Relaxed point defects in Rb3VSe4 (Pnma)

Each is one defect in a periodic cell, named by the atoms that it adds and removes. Nearby atoms may have rearranged, and its site needn't be the most stable one. Unless it was free, the lattice is the bulk crystal's, which may come from another functional.

V in place of one Se atom (Rb24Se31V9, charge +4, atomic moments summing to 0.9 μB), loosely relaxed in r2SCAN+rVV10:
64
Lattice="9.7275 0 9.6875 -9.7275 0 9.6875 0 -11.2195 9.6875" pbc="T T T"
Rb -1.491 -2.663 4.064
Se 1.637 -0.723 4.264
V 2.805 -2.423 5.085
Rb 5.759 -0.17 6.325
Rb -4.57 -0.477 6.86
Se -2.239 -2.932 7.286
Se 3.075 -2.13 7.497
Rb -0.014 -0.545 7.684
Rb 0.435 -4.967 7.815
Se 0.077 -8.271 8.94
V 3.814 -0.515 9.046
Se 3.319 -6.454 9.094
V -2.366 -2.797 9.536
V 2.182 -8.287 9.812
Se 6.026 -0.586 9.862
Se -3.315 -0.806 10.081
Se -3.541 -4.603 10.266
Se -0.245 -2.836 10.401
Rb -6.399 -2.35 10.633
Se 2.209 -0.348 10.685
Rb 2.991 -3.566 10.996
Rb -0.506 -10.483 11.598
Rb -0.568 -6.053 11.652
Se -2.972 -8.306 12.077
Se 2.015 -8.221 12.062
Rb 4.529 -6.069 12.63
Rb -5.148 -5.784 12.894
Rb -1.358 -3.024 13.627
Se -4.879 -2.507 13.836
Se 4.784 -2.904 13.978
Se 1.618 -4.817 14.136
Se 1.583 -1.036 14.094
V -2.814 -8.346 14.336
V 7.131 -8.099 14.311
Se -7.972 -4.371 14.36
V 2.653 -2.905 14.811
Se -1.771 -10.288 14.913
Se -1.725 -6.469 15.017
Se 8.076 -6.149 14.952
Rb 1.304 -8.395 15.211
Se -4.914 -8.327 15.232
Se 4.995 -8.281 15.184
Rb -8.232 -8.037 15.508
Rb -4.509 -4.986 16.502
Rb 5.098 -5.187 16.65
Se -2.015 -2.69 16.91
Se 2.721 -2.866 17.088
Rb 0.518 -0.327 17.325
Rb 0.321 -5.156 17.408
Rb 6.576 -8.116 18.312
Rb -3.387 -8.438 18.392
Se 0.551 -8.599 18.579
Se -6.503 -10.204 18.904
V -2.348 -2.61 19.115
V 2.514 -9.534 19.221
Se -3.301 -4.501 19.793
Se -0.317 -2.464 20.099
Se 3.796 -8.184 20.372
Rb -0.302 -5.867 21.373
Rb -0.742 -10.816 21.549
Se -2.69 -8.175 21.722
Rb -5.244 -10.442 22.127
Rb 4.627 -10.883 22.629
Se -1.329 -9.829 24.721

One Rb vacancy (Rb47Se64V16, charge -1), relaxed in r2SCAN+rVV10:
127
Lattice="-9.7275 -11.2195 9.6875 9.7275 -11.2195 9.6875 -9.7275 11.2195 9.6875" pbc="T T T"
Rb -0.489 0.531 2.026
Rb -1.429 -2.809 3.916
Se 1.679 -4.788 4.41
V -2.862 2.803 4.619
Se -1.802 0.906 5.254
Se -4.978 2.804 5.519
Rb -4.466 -0.448 6.85
Rb -4.38 -5.11 6.875
Se -1.937 -2.706 7.233
Se -6.864 -2.815 7.318
Rb 0.427 -5.102 7.714
Rb 6.261 -8.413 8.745
Rb -3.415 2.805 8.729
Rb -3.494 -8.414 8.795
Se -0.015 -8.411 9.003
Se 3.188 -10.295 9.227
Se -6.507 -6.522 9.25
Se 3.189 -6.526 9.225
Se -6.533 0.923 9.244
Se -6.532 4.685 9.238
Se -6.51 -10.3 9.252
V -2.095 -2.736 9.492
V -7.603 -8.409 9.917
V 2.099 -8.41 9.885
V -7.626 2.806 9.894
Se -3.189 -4.63 10.145
Se -3.206 -0.873 10.166
Se -9.737 -2.828 10.378
Se 0.014 -2.741 10.37
Se -9.741 8.441 10.377
Rb -6.256 -2.822 10.631
Rb -0.457 -10.777 11.674
Rb -10.218 -6.133 11.722
Rb -0.458 -6.046 11.674
Rb -10.161 0.445 11.694
Rb -10.173 5.159 11.686
Se 6.731 -8.408 12.036
Se -2.873 -8.41 12.074
Se 1.956 -8.411 12.146
Se -2.867 2.812 12.084
Se -7.741 -8.41 12.167
Se -7.758 2.807 12.157
Rb 4.38 -6.043 12.55
Rb -5.292 0.484 12.536
Rb -5.303 5.134 12.535
Rb 4.384 -10.782 12.55
Rb -5.311 -10.74 12.564
Rb -5.316 -6.078 12.569
Rb -1.407 -14.038 13.602
Rb -11.155 -2.775 13.609
Rb -1.401 -2.783 13.604
Se -4.853 -14.055 13.841
Se -4.847 -2.764 13.849
Se 4.839 -14.032 13.858
Se -8.087 -12.291 13.864
Se -8.098 -4.508 13.856
Se 1.64 -15.917 14.086
Se 1.624 -12.157 14.083
Se 1.623 -4.668 14.082
Se -8.031 -0.796 14.124
V -2.74 -8.413 14.346
V -2.745 2.809 14.348
V -12.461 2.8 14.362
V -6.987 -14.083 14.679
V 2.725 -14.034 14.74
V -6.981 -2.734 14.687
Se -1.651 -10.308 14.999
Se -11.517 -6.532 14.957
Se -1.648 -6.522 15.002
Se -11.371 0.915 15.018
Se -1.666 0.925 15.021
Se -11.371 4.685 15.014
Se -4.839 -8.411 15.221
Se -14.571 2.805 15.25
Se -4.867 2.813 15.214
Rb 1.348 -8.417 15.455
Rb -8.325 2.804 15.473
Rb -4.47 -16.346 16.522
Rb -4.435 -11.666 16.53
Rb -14.19 -5.162 16.535
Rb -4.427 -5.161 16.534
Rb -4.469 -0.468 16.524
Rb -14.112 -0.498 16.565
Se -6.911 -13.955 16.944
Se -1.994 -14.035 16.92
Se -11.666 -2.902 16.923
Se -1.994 -2.787 16.921
Se -6.899 -2.875 16.953
Se -16.591 -2.794 17.005
Rb -9.151 -11.396 17.117
Rb -9.144 -5.428 17.117
Rb 0.442 -16.383 17.413
Rb 0.429 -11.687 17.398
Rb 0.429 -5.14 17.399
Rb -9.3 -0.506 17.412
Rb -3.492 -8.42 18.472
Se 0.001 -19.628 18.716
Se -0.018 -8.416 18.708
Se -9.663 -8.412 18.775
Se -6.469 -10.314 19.031
Se -6.462 -6.52 19.027
V -2.123 -14.036 19.186
V -11.824 -2.871 19.182
V -2.127 -2.788 19.187
V -7.558 -8.414 19.652
Se -3.228 -15.912 19.84
Se -12.915 -0.975 19.832
Se -3.227 -0.908 19.837
Se -3.2 -12.147 19.851
Se -12.937 -4.732 19.858
Se -3.207 -4.676 19.852
Se -9.715 -2.868 20.061
Rb -6.267 -13.97 20.257
Rb -15.988 -2.781 20.317
Rb -6.269 -2.85 20.268
Rb -10.138 -10.735 21.364
Rb -10.137 -6.09 21.363
Se -2.867 -8.422 21.785
Se -7.713 -8.413 21.923
Rb -5.293 -10.758 22.277
Rb -5.29 -6.073 22.276
Se -4.889 -14.016 23.544
Se -8.086 -12.125 23.778
V -7.003 -14.012 24.427
Se -11.393 -6.528 24.711
Rb -8.321 -8.415 25.198
Rb -9.286 -11.659 27.101
